Relaxed structures: R-3m NaErS2(0001) on R-3m RbErO2(10-14)

4 cells of NaErS2(0001) on 2 of RbErO2(10-14), with [1-100] along [1-210]; the film is strained by +1.0% and −3.2% in the plane and +1.0% along its normal. The learned potential PET-MAD placed the film on the substrate, for up to three pairs of terminations. DFT then relaxed up to 6 Å on each side of the interface, with the rest of the substrate held and the rest of the film rigid, and the same atoms of each slab alone.

The interface (28 Er, 12 Na, 32 O, 16 Rb and 24 S atoms), relaxed in r2SCAN+rVV10:
112
Lattice="6.8495 0 0 0 7.5799 0 0 0 53.76" pbc="T T F"
Rb 1.72 4.24 7.071
Rb 5.145 4.24 7.071
O 3.421 6.588 7.375
O 6.846 6.588 7.375
Er 1.711 0.403 7.645
Er 5.135 0.403 7.645
O 3.422 1.973 7.753
O 6.847 1.973 7.753
O 1.711 0.576 9.828
O 5.136 0.576 9.828
Er 3.424 2.123 10.036
Er 6.849 2.123 10.036
Rb 0.003 5.798 10.035
Rb 3.427 5.798 10.035
O 1.711 3.577 10.322
O 5.136 3.577 10.322
O 0 2.153 12.383
O 3.425 2.153 12.383
Er 1.712 3.633 12.637
Er 5.137 3.633 12.637
Rb 1.712 7.423 12.637
Rb 5.137 7.423 12.637
O 0 5.113 12.89
O 3.425 5.113 12.89
O 1.712 3.7 14.913
O 5.137 3.7 14.913
Rb 0 1.39 15.167
Rb 3.425 1.39 15.167
Er 0 5.18 15.167
Er 3.425 5.18 15.167
O 1.712 6.66 15.421
O 5.137 6.66 15.421
O 0 5.248 17.444
O 3.425 5.248 17.444
Rb 1.712 2.938 17.697
Rb 5.137 2.938 17.697
Er 1.712 6.728 17.697
Er 5.137 6.728 17.697
O 0 0.628 17.951
O 3.425 0.628 17.951
O 1.712 6.795 19.974
O 5.137 6.795 19.974
Er 0 0.695 20.228
Er 3.425 0.695 20.228
Rb 0 4.485 20.228
Rb 3.425 4.485 20.228
O 1.712 2.175 20.481
O 5.137 2.175 20.481
O 0.002 0.772 22.488
O 3.425 0.763 22.515
Rb 5.169 6.093 22.727
Er 1.705 2.191 22.778
Er 5.149 2.199 22.755
Rb 1.675 6.103 22.815
O 0.022 3.704 23.02
O 3.41 3.714 22.973
O 5.123 2.357 24.991
O 1.736 2.331 25.123
Er 3.475 3.884 25.098
Er 6.816 3.866 25.162
O 5.139 5.261 25.287
Rb 3.455 0.068 25.363
O 1.719 5.229 25.449
Rb 6.597 0.044 26.094
Na 2.038 2.08 27.409
Na 2.078 5.704 27.536
S 3.273 0.114 28.861
S 6.711 2.003 28.912
S 3.309 3.867 28.9
S 6.708 5.783 28.952
Er 1.007 0.103 30.446
Er 4.47 1.99 30.397
Er 4.469 5.784 30.391
Er 1.01 3.888 30.453
S 5.598 0.1 31.935
S 2.207 1.992 31.94
S 5.598 3.888 31.936
S 2.21 5.788 31.933
Na 3.347 0.1 33.73
Na 6.772 1.995 33.73
Na 3.347 3.89 33.73
Na 6.772 5.785 33.73
S 1.045 0.1 35.519
S 4.47 1.995 35.519
S 1.045 3.89 35.519
S 4.47 5.785 35.519
Er 5.632 0.1 37.034
Er 2.207 1.995 37.034
Er 5.632 3.89 37.034
Er 2.207 5.785 37.034
S 3.367 0.1 38.549
S 6.792 1.995 38.549
S 3.367 3.89 38.549
S 6.792 5.785 38.549
Na 1.064 0.1 40.338
Na 4.489 1.995 40.338
Na 1.064 3.89 40.338
Na 4.489 5.785 40.338
S 5.664 0.1 42.123
S 2.191 1.995 42.128
S 5.664 3.89 42.123
S 2.191 5.785 42.128
Er 3.403 0.097 43.638
Er 3.403 3.887 43.638
Er 6.784 1.992 43.706
Er 6.784 5.782 43.706
S 1.131 0.099 45.247
S 4.539 1.994 45.197
S 1.131 3.889 45.247
S 4.539 5.784 45.197
Na 2.327 1.993 46.624
Na 2.327 5.783 46.624

The strained slab of R-3m NaErS2(0001) alone (12 Er, 12 Na and 24 S atoms), relaxed in r2SCAN+rVV10:
48
Lattice="6.8495 0 0 0 7.5799 0 0 0 33.6" pbc="T T F"
Na 2.086 2.002 7.264
Na 2.086 5.792 7.264
S 3.29 0.107 8.641
S 3.29 3.897 8.641
S 6.722 2.002 8.687
S 6.722 5.792 8.687
Er 1.009 0.107 10.21
Er 4.483 2.002 10.151
Er 1.009 3.897 10.21
Er 4.483 5.792 10.151
S 5.6 0.107 11.694
S 2.219 2.002 11.694
S 5.6 3.897 11.694
S 2.219 5.792 11.694
Na 3.353 0.107 13.493
Na 6.778 2.002 13.493
Na 3.353 3.897 13.493
Na 6.778 5.792 13.493
S 1.051 0.107 15.283
S 4.476 2.002 15.283
S 1.051 3.897 15.283
S 4.476 5.792 15.283
Er 5.638 0.107 16.798
Er 2.213 2.002 16.798
Er 5.638 3.897 16.798
Er 2.213 5.792 16.798
S 3.373 0.107 18.313
S 6.798 2.002 18.313
S 3.373 3.897 18.313
S 6.798 5.792 18.313
Na 1.07 0.107 20.102
Na 4.495 2.002 20.102
Na 1.07 3.897 20.102
Na 4.495 5.792 20.102
S 5.67 0.107 21.887
S 2.197 2.002 21.892
S 5.67 3.897 21.887
S 2.197 5.792 21.892
Er 3.409 0.104 23.402
Er 3.409 3.894 23.402
Er 6.79 1.999 23.47
Er 6.79 5.789 23.47
S 1.137 0.106 25.011
S 4.545 2.002 24.962
S 1.137 3.896 25.011
S 4.545 5.791 24.962
Na 2.333 2 26.388
Na 2.333 5.79 26.388
